Relaxed structures: Fm-3m PaN(110) on I4/mmm In(110)

4 cells of PaN(110) on 6 of In(110), with [001] along [001]; the film is strained by +0.5% and −4.3% in the plane and +2.2% along its normal. The learned potential PET-MAD placed the film on the substrate, for up to three pairs of terminations. DFT then relaxed up to 6 Å on each side of the interface, with the rest of the substrate held and the rest of the film rigid, and the same atoms of each slab alone.

The interface (30 In, 28 N and 28 Pa atoms), relaxed in r2SCAN+rVV10:
86
Lattice="-3.3536 3.3224 0 -9.8745 -9.9672 0 0 0 36" pbc="T T F"
In -9.904 -6.646 6.515
In -9.935 -3.324 6.515
In -6.613 -3.324 6.515
In -6.644 -0.001 6.515
In -3.321 -0.001 6.515
In -3.352 3.321 6.515
In -11.581 -4.989 8.851
In -8.259 -4.989 8.851
In -8.29 -1.667 8.851
In -4.967 -1.667 8.851
In -4.998 1.656 8.851
In -1.676 1.656 8.851
In -9.906 -6.645 11.186
In -6.583 -6.645 11.186
In -6.614 -3.322 11.186
In -3.292 -3.322 11.186
In -3.323 0 11.186
In 0 0 11.186
In -11.654 -8.172 13.511
In -8.368 -8.164 13.537
In -8.052 -5.089 13.51
In -8.155 -1.759 13.512
In -4.829 -1.786 13.513
In -1.758 -1.447 13.535
In -11.021 -6.253 16.028
In -8.926 -3.874 16.022
In -6.203 -1.16 16.032
In -3.841 0.96 16.017
In -5.887 -4.183 16.342
In -0.821 0.678 16.341
Pa -7.506 -2.559 18.779
Pa -2.532 2.389 18.778
Pa -9.955 -5.069 18.86
Pa -5.018 -0.083 18.859
N -8.277 -6.731 19.143
N -5.817 -4.232 19.112
N -3.336 -1.749 19.143
N -0.865 0.737 19.112
N -11.196 -6.332 20.53
N -8.717 -3.807 20.53
N -6.27 -1.336 20.53
N -3.768 1.167 20.529
Pa -9.508 -7.983 20.647
Pa -7.046 -5.475 20.648
Pa -4.582 -2.987 20.647
Pa -2.097 -0.503 20.649
N -8.283 -6.729 22.443
Pa -9.955 -5.065 22.399
N -5.816 -4.231 22.443
Pa -7.491 -2.571 22.39
N -3.345 -1.746 22.443
Pa -5.018 -0.082 22.399
N -0.87 0.747 22.443
Pa -2.549 2.405 22.39
Pa -9.514 -7.975 24.181
N -11.19 -6.314 24.181
Pa -7.045 -5.484 24.181
N -8.722 -3.822 24.181
Pa -4.576 -2.992 24.181
N -6.253 -1.331 24.181
Pa -2.108 -0.5 24.181
N -3.784 1.161 24.181
N -8.283 -6.721 25.885
N -5.815 -4.229 25.885
N -3.346 -1.737 25.885
N -0.878 0.755 25.885
Pa -9.953 -5.063 25.985
Pa -7.485 -2.571 25.985
Pa -5.016 -0.08 25.985
Pa -2.547 2.412 25.985
Pa -9.503 -7.964 27.782
Pa -7.034 -5.472 27.782
Pa -4.566 -2.98 27.782
Pa -2.097 -0.489 27.782
N -11.193 -6.306 27.858
N -8.724 -3.814 27.858
N -6.256 -1.323 27.858
N -3.787 1.169 27.858
N -8.265 -6.728 29.283
N -5.796 -4.237 29.283
N -3.327 -1.745 29.283
N -0.859 0.747 29.283
Pa -9.938 -5.062 29.455
Pa -7.47 -2.57 29.455
Pa -5.001 -0.078 29.455
Pa -2.533 2.414 29.455

The strained slab of Fm-3m PaN(110) alone (28 N and 28 Pa atoms), relaxed in r2SCAN+rVV10:
56
Lattice="-3.3536 3.3224 0 -9.8745 -9.9672 0 0 0 24" pbc="T T F"
Pa -9.949 -5.07 6.709
Pa -7.48 -2.578 6.709
Pa -5.011 -0.087 6.709
Pa -2.543 2.405 6.709
N -8.269 -6.734 6.909
N -5.801 -4.242 6.909
N -3.332 -1.751 6.909
N -0.863 0.741 6.909
N -11.185 -6.315 8.349
N -8.716 -3.823 8.349
N -6.248 -1.332 8.349
N -3.779 1.16 8.349
Pa -9.507 -7.977 8.47
Pa -7.038 -5.485 8.47
Pa -4.57 -2.993 8.47
Pa -2.101 -0.501 8.47
Pa -9.95 -5.07 10.212
Pa -7.481 -2.578 10.212
Pa -5.013 -0.086 10.212
Pa -2.544 2.405 10.212
N -8.273 -6.731 10.269
N -5.804 -4.239 10.269
N -3.335 -1.747 10.269
N -0.867 0.745 10.269
Pa -9.508 -7.976 12.001
N -11.185 -6.315 12.001
Pa -7.04 -5.484 12.001
N -8.716 -3.823 12.001
Pa -4.571 -2.992 12.001
N -6.248 -1.331 12.001
Pa -2.102 -0.501 12.001
N -3.779 1.16 12.001
N -8.278 -6.721 13.706
N -5.809 -4.229 13.706
N -3.341 -1.738 13.706
N -0.872 0.754 13.706
Pa -9.948 -5.064 13.805
Pa -7.479 -2.572 13.805
Pa -5.011 -0.08 13.805
Pa -2.542 2.411 13.805
Pa -9.498 -7.965 15.603
Pa -7.029 -5.473 15.603
Pa -4.56 -2.981 15.603
Pa -2.092 -0.489 15.603
N -11.188 -6.307 15.679
N -8.719 -3.815 15.679
N -6.25 -1.323 15.679
N -3.782 1.169 15.679
N -8.259 -6.729 17.103
N -5.791 -4.237 17.103
N -3.322 -1.745 17.103
N -0.853 0.746 17.103
Pa -9.933 -5.062 17.276
Pa -7.464 -2.571 17.276
Pa -4.996 -0.079 17.276
Pa -2.527 2.413 17.276
